Relaxed structures: P63/mmc WS2(0001) on P4/nmm SmSF(001)

5 cells of WS2(0001) on 3 of SmSF(001), with [1-100] along [110]; the film is strained by +3.6% and −0.3% in the plane and −0.2% along its normal. The learned potential PET-MAD placed the film on the substrate, for up to three pairs of terminations. DFT then relaxed up to 6 Å on each side of the interface, with the rest of the substrate held and the rest of the film rigid, and the same atoms of each slab alone.

The interface (18 F, 58 S, 18 Sm and 20 W atoms), relaxed in r2SCAN+rVV10:
114
Lattice="3.8662 3.8662 0 -7.7325 3.8662 0 0 0 56" pbc="T T F"
S -5.793 3.867 6.51
S -1.927 3.867 6.51
S 1.939 3.867 6.51
Sm -3.858 1.929 7.44
Sm 0.008 1.929 7.44
Sm -3.858 5.796 7.44
F -1.929 1.933 8.945
F -7.725 3.866 8.945
F -3.859 3.866 8.945
F 0.008 3.866 8.945
F -5.796 5.8 8.945
F -1.929 5.8 8.945
Sm -5.801 3.866 10.468
Sm -1.935 3.866 10.468
Sm 1.931 3.866 10.468
S -3.866 1.933 11.272
S 0 1.933 11.272
S -3.866 5.799 11.272
S -5.799 3.866 13.291
S -1.933 3.866 13.291
S 1.933 3.866 13.291
Sm -3.866 1.933 14.149
Sm 0 1.933 14.149
Sm -3.866 5.799 14.149
F 0 0 15.708
F -1.933 1.933 15.708
F 1.933 1.933 15.708
F -3.866 3.866 15.708
F 0 3.866 15.708
F -1.933 5.799 15.708
Sm -5.799 3.866 17.268
Sm -1.933 3.866 17.268
Sm 1.933 3.866 17.268
S -3.866 1.933 18.126
S 0 1.933 18.126
S -3.866 5.799 18.126
S -5.799 3.866 20.145
S -1.933 3.866 20.145
S 1.933 3.866 20.145
Sm -3.866 1.934 20.998
Sm 0 1.933 20.997
Sm -3.865 5.8 20.999
F 0.001 0.003 22.531
F -1.933 1.933 22.532
F 1.933 1.934 22.539
F -3.865 3.869 22.536
F 0.001 3.866 22.537
F -1.93 5.801 22.532
Sm -5.797 3.869 24.085
Sm -1.931 3.868 24.084
Sm 1.934 3.868 24.084
S -3.862 1.936 25
S -0.01 1.925 25.005
S -3.852 5.814 24.997
S -2.271 2.342 28.143
S 0.827 3.121 28.145
S -7.689 3.88 28.142
S -4.606 4.643 28.142
S -1.514 5.424 28.141
W -4.075 2.855 29.686
W -0.977 3.636 29.689
W 2.119 4.412 29.692
W -6.393 5.18 29.687
W -3.305 5.949 29.686
S -2.276 2.34 31.233
S 0.82 3.112 31.233
S -7.687 3.88 31.233
S -4.6 4.651 31.231
S -1.508 5.428 31.232
S -0.527 1.763 34.383
S -5.94 3.31 34.383
S -2.847 4.083 34.383
S 0.246 4.856 34.383
S -5.166 6.403 34.383
W -4.142 2.786 35.931
W -1.049 3.559 35.931
W 2.044 4.333 35.931
W -6.462 5.106 35.931
W -3.369 5.879 35.931
S -0.528 1.763 37.481
S -5.941 3.309 37.481
S -2.848 4.083 37.481
S 0.245 4.856 37.481
S -5.168 6.402 37.481
S -4.141 2.786 40.584
S -1.048 3.559 40.584
S 2.045 4.332 40.584
S -6.461 5.106 40.584
S -3.368 5.879 40.584
W -0.526 1.763 42.13
W -5.938 3.309 42.13
W -2.845 4.083 42.13
W 0.248 4.856 42.13
W -5.165 6.402 42.13
S -4.14 2.786 43.677
S -1.047 3.559 43.677
S 2.046 4.332 43.677
S -6.46 5.105 43.677
S -3.367 5.879 43.677
S -0.53 1.768 46.736
S -5.942 3.315 46.736
S -2.849 4.088 46.736
S 0.244 4.861 46.736
S -5.169 6.408 46.736
W -4.146 2.79 48.284
W -1.053 3.563 48.284
W 2.04 4.336 48.284
W -6.466 5.109 48.284
W -3.373 5.883 48.284
S -0.531 1.766 49.834
S -5.943 3.313 49.834
S -2.85 4.086 49.834
S 0.243 4.859 49.834
S -5.17 6.405 49.834

The strained slab of P63/mmc WS2(0001) alone (40 S and 20 W atoms), relaxed in r2SCAN+rVV10:
60
Lattice="3.8662 3.8662 0 -7.7325 3.8662 0 0 0 34.56" pbc="T T F"
S -2.264 2.356 6.455
S 0.828 3.129 6.455
S -7.677 3.902 6.455
S -4.585 4.676 6.455
S -1.491 5.449 6.455
W -4.06 2.88 8.001
W -0.967 3.654 8.001
W 2.126 4.427 8.001
W -6.38 5.2 8.001
W -3.287 5.973 8.001
S -2.264 2.356 9.544
S 0.829 3.13 9.544
S -7.677 3.903 9.544
S -4.584 4.676 9.544
S -1.491 5.449 9.544
S -0.481 1.814 12.596
S -5.894 3.36 12.596
S -2.801 4.133 12.596
S 0.292 4.907 12.596
S -5.121 6.453 12.596
W -4.096 2.837 14.144
W -1.003 3.61 14.144
W 2.09 4.383 14.144
W -6.416 5.157 14.144
W -3.323 5.93 14.144
S -0.482 1.813 15.694
S -5.895 3.36 15.694
S -2.802 4.133 15.694
S 0.291 4.907 15.694
S -5.122 6.453 15.694
S -4.096 2.836 18.797
S -1.003 3.609 18.797
S 2.09 4.383 18.797
S -6.415 5.156 18.797
S -3.322 5.929 18.797
W -0.48 1.813 20.343
W -5.893 3.36 20.343
W -2.8 4.133 20.343
W 0.293 4.906 20.343
W -5.119 6.453 20.343
S -4.095 2.836 21.89
S -1.002 3.609 21.89
S 2.091 4.383 21.89
S -6.414 5.156 21.89
S -3.321 5.929 21.89
S -0.484 1.819 24.949
S -5.897 3.365 24.949
S -2.804 4.139 24.949
S 0.289 4.912 24.949
S -5.124 6.458 24.949
W -4.1 2.84 26.497
W -1.007 3.613 26.497
W 2.086 4.386 26.497
W -6.42 5.16 26.497
W -3.327 5.933 26.497
S -0.485 1.817 28.047
S -5.898 3.363 28.047
S -2.805 4.136 28.047
S 0.288 4.91 28.047
S -5.124 6.456 28.047
